Relaxed crystal structures

Sr4O3 (P63/mmc), relaxed in r2SCAN:
{"group": "P6_3/mmc", "cell": {"a": 3.675, "c": 25.413}, "sites": [["Sr", "4f", "1/3", "2/3", 0.0715], ["Sr", "4f", "1/3", "2/3", 0.6891], ["O", "2c", "1/3", "2/3", 0.25], ["O", "4e", 0, 0, 0.1301]]}

Sr4O3 (R-3m), relaxed in r2SCAN:
{"group": "R-3m", "cell": {"a": 3.708, "c": 37.512}, "sites": [["O", "3a", 0, 0, 0], ["O", "6c", 0, 0, 0.4124], ["Sr", "6c", 0, 0, 0.2942], ["Sr", "6c", 0, 0, 0.118]]}

Sr4O3 (Pm-3m), relaxed in r2SCAN:
{"group": "Pm-3m", "cell": {"a": 5.237}, "sites": [["Sr", "1a", 0, 0, 0], ["Sr", "3c", 0, 0.5, 0.5], ["O", "3d", 0.5, 0, 0]]}

Sr4O3 (I-43m), relaxed in r2SCAN:
{"group": "I-43m", "cell": {"a": 10.598}, "sites": [["Sr", "8c", 0.3633, 0.3633, 0.3633], ["Sr", "24g", 0.1238, 0.1238, 0.3827], ["O", "24g", 0.3749, 0.3749, 0.1204]]}

Sr4O3 (P4/nmm), relaxed in r2SCAN:
{"group": "P4/nmm", "origin": 1, "cell": {"a": 5.135, "c": 61.9}, "sites": [["O", "2a", 0, 0, 0], ["Sr", "2c", 0, 0.5, 0], ["Sr", "4f", 0, 0, 0.0418], ["O", "2c", 0, 0.5, 0.0418], ["O", "2c", 0, 0.5, 0.9583], ["O", "4f", 0, 0, 0.0836], ["Sr", "2c", 0, 0.5, 0.0836], ["Sr", "2c", 0, 0.5, 0.9164], ["Sr", "4f", 0, 0, 0.1254], ["O", "2c", 0, 0.5, 0.1255], ["O", "2c", 0, 0.5, 0.8748], ["O", "4f", 0, 0, 0.1672], ["Sr", "2c", 0, 0.5, 0.1672], ["Sr", "2c", 0, 0.5, 0.8329], ["Sr", "4f", 0, 0, 0.209], ["O", "2c", 0, 0.5, 0.2097], ["O", "2c", 0, 0.5, 0.7919], ["O", "4f", 0, 0, 0.2511], ["Sr", "2c", 0, 0.5, 0.2509], ["Sr", "2c", 0, 0.5, 0.7497], ["Sr", "4f", 0, 0, 0.293], ["O", "2c", 0, 0.5, 0.2973], ["O", "2c", 0, 0.5, 0.7113], ["Sr", "2c", 0, 0.5, 0.3382], ["Sr", "2c", 0, 0.5, 0.6276], ["Sr", "2c", 0, 0.5, 0.4092], ["Sr", "2c", 0, 0.5, 0.5542], ["Sr", "2c", 0, 0.5, 0.4818]]}

Sr4O3 (P-3m1), relaxed in r2SCAN:
{"group": "P-3m1", "cell": {"a": 3.717, "c": 136.561}, "sites": [["O", "1a", 0, 0, 0], ["Sr", "2d", "1/3", "2/3", 0.0108], ["O", "2d", "2/3", "1/3", 0.0215], ["Sr", "2c", 0, 0, 0.0323], ["O", "2d", "1/3", "2/3", 0.0431], ["Sr", "2d", "2/3", "1/3", 0.0538], ["O", "2c", 0, 0, 0.0646], ["Sr", "2d", "1/3", "2/3", 0.0754], ["O", "2d", "2/3", "1/3", 0.0861], ["Sr", "2c", 0, 0, 0.0969], ["O", "2d", "1/3", "2/3", 0.1077], ["Sr", "2d", "2/3", "1/3", 0.1184], ["O", "2c", 0, 0, 0.1292], ["Sr", "2d", "1/3", "2/3", 0.14], ["O", "2d", "2/3", "1/3", 0.1508], ["Sr", "2c", 0, 0, 0.1615], ["O", "2d", "1/3", "2/3", 0.1723], ["Sr", "2d", "2/3", "1/3", 0.183], ["O", "2c", 0, 0, 0.1938], ["Sr", "2d", "1/3", "2/3", 0.2046], ["O", "2d", "2/3", "1/3", 0.2154], ["Sr", "2c", 0, 0, 0.2261], ["O", "2d", "1/3", "2/3", 0.2369], ["Sr", "2d", "2/3", "1/3", 0.2476], ["O", "2c", 0, 0, 0.2584], ["Sr", "2d", "1/3", "2/3", 0.2692], ["O", "2d", "2/3", "1/3", 0.28], ["Sr", "2c", 0, 0, 0.2907], ["O", "2d", "1/3", "2/3", 0.3015], ["Sr", "2d", "2/3", "1/3", 0.3122], ["O", "2c", 0, 0, 0.3231], ["Sr", "2d", "1/3", "2/3", 0.3337], ["O", "2d", "2/3", "1/3", 0.3447], ["Sr", "2c", 0, 0, 0.3554], ["Sr", "2d", "2/3", "1/3", 0.382], ["Sr", "2d", "1/3", "2/3", 0.4082], ["Sr", "2c", 0, 0, 0.4343], ["Sr", "2d", "2/3", "1/3", 0.4606], ["Sr", "2d", "1/3", "2/3", 0.4869]]}

Sr4O3 (Pmmm), relaxed in r2SCAN:
{"group": "Pmmm", "cell": {"a": 3.722, "b": 5.145, "c": 88.109}, "sites": [["Sr", "1a", 0, 0, 0], ["O", "1e", 0, 0.5, 0], ["Sr", "2t", 0.5, 0.5, 0.0206], ["O", "2s", 0.5, 0, 0.0206], ["Sr", "2q", 0, 0, 0.0412], ["O", "2r", 0, 0.5, 0.0412], ["Sr", "2t", 0.5, 0.5, 0.0618], ["O", "2s", 0.5, 0, 0.0618], ["Sr", "2q", 0, 0, 0.0823], ["O", "2r", 0, 0.5, 0.0824], ["Sr", "2t", 0.5, 0.5, 0.1029], ["O", "2s", 0.5, 0, 0.1029], ["Sr", "2q", 0, 0, 0.1235], ["O", "2r", 0, 0.5, 0.1235], ["Sr", "2t", 0.5, 0.5, 0.1441], ["O", "2s", 0.5, 0, 0.1441], ["Sr", "2q", 0, 0, 0.1647], ["O", "2r", 0, 0.5, 0.1647], ["Sr", "2t", 0.5, 0.5, 0.1852], ["O", "2s", 0.5, 0, 0.1853], ["Sr", "2q", 0, 0, 0.2058], ["O", "2r", 0, 0.5, 0.2059], ["Sr", "2t", 0.5, 0.5, 0.2264], ["O", "2s", 0.5, 0, 0.2265], ["Sr", "2q", 0, 0, 0.2469], ["O", "2r", 0, 0.5, 0.2471], ["Sr", "2t", 0.5, 0.5, 0.2676], ["O", "2s", 0.5, 0, 0.2677], ["Sr", "2q", 0, 0, 0.288], ["O", "2r", 0, 0.5, 0.2883], ["Sr", "2t", 0.5, 0.5, 0.3089], ["O", "2s", 0.5, 0, 0.3089], ["Sr", "2q", 0, 0, 0.3287], ["O", "2r", 0, 0.5, 0.3295], ["Sr", "2t", 0.5, 0.5, 0.3514], ["Sr", "2q", 0, 0, 0.3815], ["Sr", "2t", 0.5, 0.5, 0.4115], ["Sr", "2q", 0, 0, 0.4411], ["Sr", "2t", 0.5, 0.5, 0.4704], ["Sr", "1c", 0, 0, 0.5]]}

Sr4O3 (P4mm), relaxed in r2SCAN:
{"group": "P4mm", "cell": {"a": 5.146, "c": 66.94}, "sites": [["Sr", "2c", 0.5, 0, 0], ["O", "1a", 0, 0, 0.0041], ["O", "1b", 0.5, 0.5, 0.9963], ["O", "2c", 0.5, 0, 0.0389], ["Sr", "1a", 0, 0, 0.0394], ["Sr", "1b", 0.5, 0.5, 0.0388], ["Sr", "2c", 0.5, 0, 0.0776], ["O", "1a", 0, 0, 0.0785], ["O", "1b", 0.5, 0.5, 0.0771], ["O", "2c", 0.5, 0, 0.1163], ["Sr", "1a", 0, 0, 0.1163], ["Sr", "1b", 0.5, 0.5, 0.1161], ["Sr", "2c", 0.5, 0, 0.1548], ["O", "1a", 0, 0, 0.1551], ["O", "1b", 0.5, 0.5, 0.1548], ["O", "2c", 0.5, 0, 0.1936], ["Sr", "1a", 0, 0, 0.1934], ["Sr", "1b", 0.5, 0.5, 0.1934], ["Sr", "2c", 0.5, 0, 0.232], ["O", "1a", 0, 0, 0.2322], ["O", "1b", 0.5, 0.5, 0.2321], ["O", "2c", 0.5, 0, 0.2708], ["Sr", "1a", 0, 0, 0.2706], ["Sr", "1b", 0.5, 0.5, 0.2706], ["Sr", "2c", 0.5, 0, 0.3092], ["O", "1a", 0, 0, 0.3094], ["O", "1b", 0.5, 0.5, 0.3094], ["O", "2c", 0.5, 0, 0.348], ["Sr", "1a", 0, 0, 0.3478], ["Sr", "1b", 0.5, 0.5, 0.3478], ["Sr", "2c", 0.5, 0, 0.3864], ["O", "1a", 0, 0, 0.3866], ["O", "1b", 0.5, 0.5, 0.3865], ["O", "2c", 0.5, 0, 0.4252], ["Sr", "1a", 0, 0, 0.425], ["Sr", "1b", 0.5, 0.5, 0.425], ["Sr", "2c", 0.5, 0, 0.4636], ["O", "1a", 0, 0, 0.4638], ["O", "1b", 0.5, 0.5, 0.4637], ["O", "2c", 0.5, 0, 0.5024], ["Sr", "1a", 0, 0, 0.5022], ["Sr", "1b", 0.5, 0.5, 0.502], ["Sr", "2c", 0.5, 0, 0.5408], ["O", "1a", 0, 0, 0.5412], ["O", "1b", 0.5, 0.5, 0.5405], ["O", "2c", 0.5, 0, 0.58], ["Sr", "1a", 0, 0, 0.5805], ["Sr", "1b", 0.5, 0.5, 0.578], ["Sr", "2c", 0.5, 0, 0.6198], ["O", "1a", 0, 0, 0.62], ["Sr", "1a", 0, 0, 0.6611], ["Sr", "1b", 0.5, 0.5, 0.6881], ["Sr", "1a", 0, 0, 0.7246], ["Sr", "1b", 0.5, 0.5, 0.758], ["Sr", "1a", 0, 0, 0.7916], ["Sr", "1b", 0.5, 0.5, 0.8251], ["Sr", "1a", 0, 0, 0.8587], ["Sr", "1b", 0.5, 0.5, 0.8925], ["Sr", "1a", 0, 0, 0.9267], ["Sr", "1b", 0.5, 0.5, 0.9584]]}

Sr4O3 (Cmmm), relaxed in r2SCAN:
{"group": "Cmmm", "cell": {"a": 7.515, "b": 10.488, "c": 3.731}, "sites": [["Sr", "4i", 0, 0.2517, 0], ["Sr", "4h", 0.2645, 0, 0.5], ["O", "2b", 0.5, 0, 0], ["O", "4f", 0.25, 0.25, 0.5]]}

Sr4O3 (C2/m), relaxed in r2SCAN:
{"group": "C2/m", "cell": {"a": 11.691, "b": 5.169, "c": 55.993, "beta": 93.61}, "sites": [["Sr", "2a", 0, 0, 0], ["O", "2b", 0, 0.5, 0], ["Sr", "4i", 0.7061, 0, 0.0206], ["O", "4i", 0.2061, 0, 0.0206], ["Sr", "4i", 0.4122, 0, 0.0411], ["O", "4i", 0.9122, 0, 0.0411], ["Sr", "4i", 0.1183, 0, 0.0617], ["O", "4i", 0.6183, 0, 0.0617], ["Sr", "4i", 0.8243, 0, 0.0822], ["O", "4i", 0.3244, 0, 0.0822], ["Sr", "4i", 0.5304, 0, 0.1028], ["O", "4i", 0.0304, 0, 0.1028], ["Sr", "4i", 0.2365, 0, 0.1233], ["O", "4i", 0.7365, 0, 0.1233], ["Sr", "4i", 0.9426, 0, 0.1438], ["O", "4i", 0.4426, 0, 0.1439], ["Sr", "4i", 0.6487, 0, 0.1644], ["O", "4i", 0.1488, 0, 0.1644], ["Sr", "4i", 0.3548, 0, 0.185], ["O", "4i", 0.8546, 0, 0.185], ["Sr", "4i", 0.0607, 0, 0.2055], ["O", "4i", 0.5609, 0, 0.2055], ["Sr", "4i", 0.7671, 0, 0.2261], ["O", "4i", 0.267, 0, 0.2262], ["Sr", "4i", 0.4729, 0, 0.2467], ["O", "4i", 0.9738, 0, 0.2463], ["Sr", "4i", 0.1796, 0, 0.267], ["O", "4i", 0.6774, 0, 0.2672], ["Sr", "4i", 0.8875, 0, 0.2879], ["O", "4i", 0.3839, 0, 0.2883], ["Sr", "4i", 0.5946, 0, 0.3081], ["O", "4i", 0.0896, 0, 0.3086], ["Sr", "4i", 0.2832, 0, 0.3287], ["O", "4i", 0.8002, 0, 0.3268], ["Sr", "4i", 0.9739, 0, 0.3525], ["Sr", "4i", 0.6825, 0, 0.3849], ["Sr", "4i", 0.387, 0, 0.4133], ["Sr", "4i", 0.0892, 0, 0.4421], ["Sr", "4i", 0.7934, 0, 0.4708], ["Sr", "2d", 0, 0.5, 0.5]]}

Sr4O3 (P4/nmm), relaxed in r2SCAN:
{"group": "P4/nmm", "origin": 1, "cell": {"a": 5.17, "c": 59.464}, "sites": [["Sr", "2a", 0, 0, 0], ["O", "2c", 0, 0.5, 0], ["O", "4f", 0, 0, 0.0433], ["Sr", "2c", 0, 0.5, 0.0433], ["Sr", "2c", 0, 0.5, 0.9567], ["Sr", "4f", 0, 0, 0.0867], ["O", "2c", 0, 0.5, 0.0867], ["O", "2c", 0, 0.5, 0.9133], ["O", "4f", 0, 0, 0.13], ["Sr", "2c", 0, 0.5, 0.13], ["Sr", "2c", 0, 0.5, 0.87], ["Sr", "4f", 0, 0, 0.1734], ["O", "2c", 0, 0.5, 0.1734], ["O", "2c", 0, 0.5, 0.8267], ["O", "4f", 0, 0, 0.2167], ["Sr", "2c", 0, 0.5, 0.2167], ["Sr", "2c", 0, 0.5, 0.7833], ["Sr", "4f", 0, 0, 0.2601], ["O", "2c", 0, 0.5, 0.2601], ["O", "2c", 0, 0.5, 0.7401], ["O", "4f", 0, 0, 0.3036], ["Sr", "2c", 0, 0.5, 0.303], ["Sr", "2c", 0, 0.5, 0.6971], ["Sr", "4f", 0, 0, 0.3514], ["Sr", "2c", 0, 0.5, 0.4077], ["Sr", "2c", 0, 0.5, 0.5575], ["Sr", "2c", 0, 0.5, 0.4807]]}

Sr4O3 (P4/nmm), relaxed in r2SCAN:
{"group": "P4/nmm", "origin": 2, "cell": {"a": 3.68, "c": 66.929}, "sites": [["Sr", "2c", 0.25, 0.25, 0.0192], ["Sr", "2c", 0.25, 0.25, 0.0959], ["Sr", "2c", 0.25, 0.25, 0.1727], ["Sr", "2c", 0.25, 0.25, 0.2494], ["Sr", "2c", 0.25, 0.25, 0.3257], ["Sr", "2c", 0.25, 0.25, 0.4209], ["Sr", "2c", 0.25, 0.25, 0.5266], ["Sr", "2c", 0.25, 0.25, 0.6307], ["Sr", "2c", 0.25, 0.25, 0.7122], ["Sr", "2c", 0.25, 0.25, 0.789], ["Sr", "2c", 0.25, 0.25, 0.8657], ["Sr", "2c", 0.25, 0.25, 0.9424], ["O", "2c", 0.25, 0.25, 0.0576], ["O", "2c", 0.25, 0.25, 0.1343], ["O", "2c", 0.25, 0.25, 0.211], ["O", "2c", 0.25, 0.25, 0.2878], ["O", "2c", 0.25, 0.25, 0.6738], ["O", "2c", 0.25, 0.25, 0.7506], ["O", "2c", 0.25, 0.25, 0.8273], ["O", "2c", 0.25, 0.25, 0.9041], ["O", "2c", 0.25, 0.25, 0.9808]]}
